Relaxed surfaces of Lu5W2N5 (I4/mmm)

Miller indices refer to the conventional cell with roughly a = 3.4 Å, c = 29.5 Å. A slab's termination, or an adsorbate's site, needn't be the most stable one. Unless it was free, the lattice is the bulk crystal's, which may come from another functional.

A (001) slab (5 Lu, 5 N and 2 W atoms), relaxed in r2SCAN with the first 4 atoms held:
12
Lattice="3.3531 0 0 0 3.3531 0 0 0 27.6568" pbc="T T F"
N 0 0 12.958
Lu 1.677 1.677 12.977
Lu 0 0 15.321
N 1.677 1.677 15.296
N 1.677 1.677 7.634
Lu 0 0 7.684
W 1.677 1.677 9.732
W 0 0 10.863
N 0 0 17.682
Lu 1.677 1.677 17.672
Lu 0 0 19.976
N 1.677 1.677 19.958

A (001) slab (5 Lu, 5 N and 2 W atoms), relaxed in r2SCAN with the first 4 atoms held:
12
Lattice="3.3531 0 0 0 3.3531 0 0 0 27.6309" pbc="T T F"
W 0 0 12.076
W 1.677 1.677 13.21
Lu 0 0 15.321
N 1.677 1.677 15.303
Lu 0 0 7.689
N 1.677 1.677 7.699
N 0 0 9.958
Lu 1.677 1.677 9.986
N 0 0 17.664
Lu 1.677 1.677 17.663
N 1.677 1.677 19.947
Lu 0 0 19.959

A (110) slab (25 Lu, 25 N and 10 W atoms), relaxed in r2SCAN:
60
Lattice="4.742 0 0 -2.371 14.7356 0 0 0 24.724" pbc="T T F"
Lu 2.371 4.664 7.633
Lu 0 10.071 7.633
N 0 0 7.694
Lu 2.371 0 7.701
Lu 0 2.312 7.69
N 2.371 2.372 7.681
N 0 4.754 7.652
W 0 6.753 7.708
W 2.371 7.983 7.708
N 2.371 9.981 7.652
N 0 12.363 7.681
Lu 2.371 12.423 7.69
Lu 0 0 10.016
N 2.371 0 9.973
N 0 2.364 9.963
Lu 2.371 2.358 10.003
Lu 0 4.696 10.013
N 2.371 4.679 9.96
W 2.371 6.791 9.998
W 0 7.944 9.998
Lu 2.371 10.04 10.013
N 0 10.056 9.96
Lu 0 12.378 10.003
N 2.371 12.372 9.963
N 0 0 12.362
Lu 2.371 0 12.362
Lu 0 2.352 12.362
N 2.371 2.361 12.362
N 0 4.695 12.362
Lu 2.371 4.701 12.362
W 0 6.805 12.362
W 2.371 7.931 12.362
Lu 0 10.035 12.362
N 2.371 10.041 12.362
N 0 12.374 12.362
Lu 2.371 12.383 12.362
Lu 0 0 14.708
Lu 2.371 2.358 14.721
Lu 0 4.696 14.711
W 2.371 6.791 14.726
W 0 7.944 14.726
Lu 2.371 10.04 14.711
Lu 0 12.378 14.721
N 2.371 0 14.751
N 0 2.364 14.761
N 2.371 4.679 14.764
N 0 10.056 14.764
N 2.371 12.372 14.761
N 0 0 17.03
Lu 2.371 0 17.023
Lu 0 2.312 17.034
N 2.371 2.372 17.043
W 0 6.753 17.016
W 2.371 7.983 17.016
N 0 12.363 17.043
Lu 2.371 12.423 17.034
Lu 2.371 4.664 17.091
N 0 4.754 17.072
N 2.371 9.981 17.072
Lu 0 10.071 17.091
